Relaxed structures: Hf3C2N

In Hf3C2N, every N atom was replaced by O, F or P. Each began in the structure of Hf3C2N, and the atoms and the lattice relaxed within its symmetry.

Hf3C2N (P-3m1), relaxed in LDA (VASP):
{"group": "P-3m1", "cell": {"a": 3.215, "c": 7.867}, "sites": [["C", "2d", "1/3", "2/3", 0.8285], ["Hf", "1a", 0, 0, 0], ["Hf", "2d", "1/3", "2/3", 0.3301], ["N", "1b", 0, 0, 0.5]]}

Hf3C2N (P-3m1), relaxed in r2SCAN-L (VASP):
{"group": "P-3m1", "cell": {"a": 3.256, "c": 7.971}, "sites": [["C", "2d", "1/3", "2/3", 0.828], ["Hf", "1a", 0, 0, 0], ["Hf", "2d", "1/3", "2/3", 0.3288], ["N", "1b", 0, 0, 0.5]]}

Hf3C2N (P-3m1), relaxed in r2SCAN+D3(BJ)-ATM (our DFT code):
{"group": "P-3m1", "cell": {"a": 3.252, "c": 7.963}, "sites": [["C", "2d", "1/3", "2/3", 0.8281], ["Hf", "1a", 0, 0, 0], ["Hf", "2d", "1/3", "2/3", 0.3287], ["N", "1b", 0, 0, 0.5]]}

Hf3C2N (P-3m1), relaxed in HSE12s+SOC (our DFT code):
{"group": "P-3m1", "cell": {"a": 3.254, "c": 7.964}, "sites": [["C", "2d", "1/3", "2/3", 0.8279], ["Hf", "1a", 0, 0, 0], ["Hf", "2d", "1/3", "2/3", 0.3288], ["N", "1b", 0, 0, 0.5]]}

Hf3C2O (P-3m1), relaxed in PBEsol (our DFT code):
{"group": "P-3m1", "cell": {"a": 3.26, "c": 7.908}, "sites": [["C", "2d", "1/3", "2/3", 0.8258], ["Hf", "1a", 0, 0, 0], ["Hf", "2d", "1/3", "2/3", 0.3177], ["O", "1b", 0, 0, 0.5]]}

Hf3C2O (P-3m1), relaxed in LDA (VASP):
{"group": "P-3m1", "cell": {"a": 3.234, "c": 7.824}, "sites": [["C", "2d", "1/3", "2/3", 0.8254], ["Hf", "1a", 0, 0, 0], ["Hf", "2d", "1/3", "2/3", 0.3202], ["O", "1b", 0, 0, 0.5]]}

Hf3C2O (P-3m1), relaxed in r2SCAN-L (VASP):
{"group": "P-3m1", "cell": {"a": 3.278, "c": 7.96}, "sites": [["C", "2d", "1/3", "2/3", 0.8246], ["Hf", "1a", 0, 0, 0], ["Hf", "2d", "1/3", "2/3", 0.3161], ["O", "1b", 0, 0, 0.5]]}

Hf3C2O (P-3m1), relaxed in r2SCAN+D3(BJ)-ATM (our DFT code):
{"group": "P-3m1", "cell": {"a": 3.271, "c": 7.962}, "sites": [["C", "2d", "1/3", "2/3", 0.8247], ["Hf", "1a", 0, 0, 0], ["Hf", "2d", "1/3", "2/3", 0.3156], ["O", "1b", 0, 0, 0.5]]}

Hf3C2O (P-3m1), relaxed in HSE12s+SOC (our DFT code):
{"group": "P-3m1", "cell": {"a": 3.273, "c": 7.96}, "sites": [["C", "2d", "1/3", "2/3", 0.8245], ["Hf", "1a", 0, 0, 0], ["Hf", "2d", "1/3", "2/3", 0.3157], ["O", "1b", 0, 0, 0.5]]}

Hf3C2O (P-3m1), relaxed in HSE06 (our DFT code):
{"group": "P-3m1", "cell": {"a": 3.278, "c": 7.976}, "sites": [["C", "2d", "1/3", "2/3", 0.8248], ["Hf", "1a", 0, 0, 0], ["Hf", "2d", "1/3", "2/3", 0.3151], ["O", "1b", 0, 0, 0.5]]}

Hf3C2F (P-3m1), unstable to distortion according to a learned potential, relaxed in PBEsol (our DFT code):
{"group": "P-3m1", "cell": {"a": 3.316, "c": 8.219}, "sites": [["C", "2d", "1/3", "2/3", 0.8306], ["F", "1b", 0, 0, 0.5], ["Hf", "1a", 0, 0, 0], ["Hf", "2d", "1/3", "2/3", 0.2953]]}

Hf3C2F (P-3m1), unstable to distortion according to a learned potential, relaxed in LDA (VASP):
{"group": "P-3m1", "cell": {"a": 3.296, "c": 8.026}, "sites": [["C", "2d", "1/3", "2/3", 0.8282], ["F", "1b", 0, 0, 0.5], ["Hf", "1a", 0, 0, 0], ["Hf", "2d", "1/3", "2/3", 0.3001]]}

Hf3C2F (P-3m1), unstable to distortion according to a learned potential, relaxed in r2SCAN-L (VASP):
{"group": "P-3m1", "cell": {"a": 3.345, "c": 8.189}, "sites": [["C", "2d", "1/3", "2/3", 0.8274], ["F", "1b", 0, 0, 0.5], ["Hf", "1a", 0, 0, 0], ["Hf", "2d", "1/3", "2/3", 0.2964]]}

Hf3C2F (P-3m1), unstable to distortion according to a learned potential, relaxed in r2SCAN+D3(BJ)-ATM (our DFT code):
{"group": "P-3m1", "cell": {"a": 3.336, "c": 8.202}, "sites": [["C", "2d", "1/3", "2/3", 0.8275], ["F", "1b", 0, 0, 0.5], ["Hf", "1a", 0, 0, 0], ["Hf", "2d", "1/3", "2/3", 0.2954]]}

Hf3C2F (P-3m1), unstable to distortion according to a learned potential, relaxed in HSE12s+SOC (our DFT code):
{"group": "P-3m1", "cell": {"a": 3.34, "c": 8.257}, "sites": [["C", "2d", "1/3", "2/3", 0.8283], ["F", "1b", 0, 0, 0.5], ["Hf", "1a", 0, 0, 0], ["Hf", "2d", "1/3", "2/3", 0.2933]]}

Hf3C2F (P-3m1), unstable to distortion according to a learned potential, relaxed in HSE06 (our DFT code):
{"group": "P-3m1", "cell": {"a": 3.343, "c": 8.289}, "sites": [["C", "2d", "1/3", "2/3", 0.829], ["F", "1b", 0, 0, 0.5], ["Hf", "1a", 0, 0, 0], ["Hf", "2d", "1/3", "2/3", 0.2924]]}

Hf3C2P (P-3m1), relaxed in PBEsol (our DFT code):
{"group": "P-3m1", "cell": {"a": 3.353, "c": 8.555}, "sites": [["C", "2d", "1/3", "2/3", 0.8429], ["Hf", "1a", 0, 0, 0], ["Hf", "2d", "1/3", "2/3", 0.2969], ["P", "1b", 0, 0, 0.5]]}

Hf3C2P (P-3m1), relaxed in LDA (VASP):
{"group": "P-3m1", "cell": {"a": 3.331, "c": 8.507}, "sites": [["C", "2d", "1/3", "2/3", 0.8431], ["Hf", "1a", 0, 0, 0], ["Hf", "2d", "1/3", "2/3", 0.2965], ["P", "1b", 0, 0, 0.5]]}

Hf3C2P (P-3m1), relaxed in r2SCAN-L (VASP):
{"group": "P-3m1", "cell": {"a": 3.381, "c": 8.594}, "sites": [["C", "2d", "1/3", "2/3", 0.8423], ["Hf", "1a", 0, 0, 0], ["Hf", "2d", "1/3", "2/3", 0.2972], ["P", "1b", 0, 0, 0.5]]}

Hf3C2P (P-3m1), relaxed in r2SCAN+D3(BJ)-ATM (our DFT code):
{"group": "P-3m1", "cell": {"a": 3.375, "c": 8.578}, "sites": [["C", "2d", "1/3", "2/3", 0.8422], ["Hf", "1a", 0, 0, 0], ["Hf", "2d", "1/3", "2/3", 0.2975], ["P", "1b", 0, 0, 0.5]]}

Hf3C2P (P-3m1), relaxed in HSE12s+SOC (our DFT code):
{"group": "P-3m1", "cell": {"a": 3.379, "c": 8.591}, "sites": [["C", "2d", "1/3", "2/3", 0.8421], ["Hf", "1a", 0, 0, 0], ["Hf", "2d", "1/3", "2/3", 0.2975], ["P", "1b", 0, 0, 0.5]]}

Hf3C2P (P-3m1), relaxed in HSE06 (our DFT code):
{"group": "P-3m1", "cell": {"a": 3.381, "c": 8.596}, "sites": [["C", "2d", "1/3", "2/3", 0.8422], ["Hf", "1a", 0, 0, 0], ["Hf", "2d", "1/3", "2/3", 0.2974], ["P", "1b", 0, 0, 0.5]]}

Hf3C2F (P-3m1), held on the lattice of Hf3C2N, relaxed in r2SCAN (our DFT code):
{"group": "P-3m1", "cell": {"a": 3.258, "c": 7.978}, "sites": [["C", "2d", "1/3", "2/3", 0.8264], ["F", "1b", 0, 0, 0.5], ["Hf", "1a", 0, 0, 0], ["Hf", "2d", "1/3", "2/3", 0.3025]]}

Hf3C2F (P-3m1), held on the lattice of Hf3C2N, relaxed in PBEsol (our DFT code):
{"group": "P-3m1", "cell": {"a": 3.238, "c": 7.925}, "sites": [["C", "2d", "1/3", "2/3", 0.8283], ["F", "1b", 0, 0, 0.5], ["Hf", "1a", 0, 0, 0], ["Hf", "2d", "1/3", "2/3", 0.3043]]}

Hf3C2F (P-3m1), held on the lattice of Hf3C2N, relaxed in LDA (VASP):
{"group": "P-3m1", "cell": {"a": 3.215, "c": 7.867}, "sites": [["C", "2d", "1/3", "2/3", 0.8276], ["F", "1b", 0, 0, 0.5], ["Hf", "1a", 0, 0, 0], ["Hf", "2d", "1/3", "2/3", 0.3068]]}

Hf3C2F (P-3m1), held on the lattice of Hf3C2N, relaxed in r2SCAN-L (VASP):
{"group": "P-3m1", "cell": {"a": 3.256, "c": 7.971}, "sites": [["C", "2d", "1/3", "2/3", 0.8266], ["F", "1b", 0, 0, 0.5], ["Hf", "1a", 0, 0, 0], ["Hf", "2d", "1/3", "2/3", 0.3044]]}

Hf3C2F (P-3m1), held on the lattice of Hf3C2N, relaxed in r2SCAN+D3(BJ)-ATM (our DFT code):
{"group": "P-3m1", "cell": {"a": 3.252, "c": 7.963}, "sites": [["C", "2d", "1/3", "2/3", 0.8263], ["F", "1b", 0, 0, 0.5], ["Hf", "1a", 0, 0, 0], ["Hf", "2d", "1/3", "2/3", 0.3031]]}

Hf3C2F (P-3m1), held on the lattice of Hf3C2N, relaxed in HSE12s+SOC (our DFT code):
{"group": "P-3m1", "cell": {"a": 3.254, "c": 7.965}, "sites": [["C", "2d", "1/3", "2/3", 0.8264], ["F", "1b", 0, 0, 0.5], ["Hf", "1a", 0, 0, 0], ["Hf", "2d", "1/3", "2/3", 0.3023]]}

Hf3C2F (P-3m1), held on the lattice of Hf3C2N, relaxed in HSE06 (our DFT code):
{"group": "P-3m1", "cell": {"a": 3.258, "c": 7.973}, "sites": [["C", "2d", "1/3", "2/3", 0.8267], ["F", "1b", 0, 0, 0.5], ["Hf", "1a", 0, 0, 0], ["Hf", "2d", "1/3", "2/3", 0.3018]]}
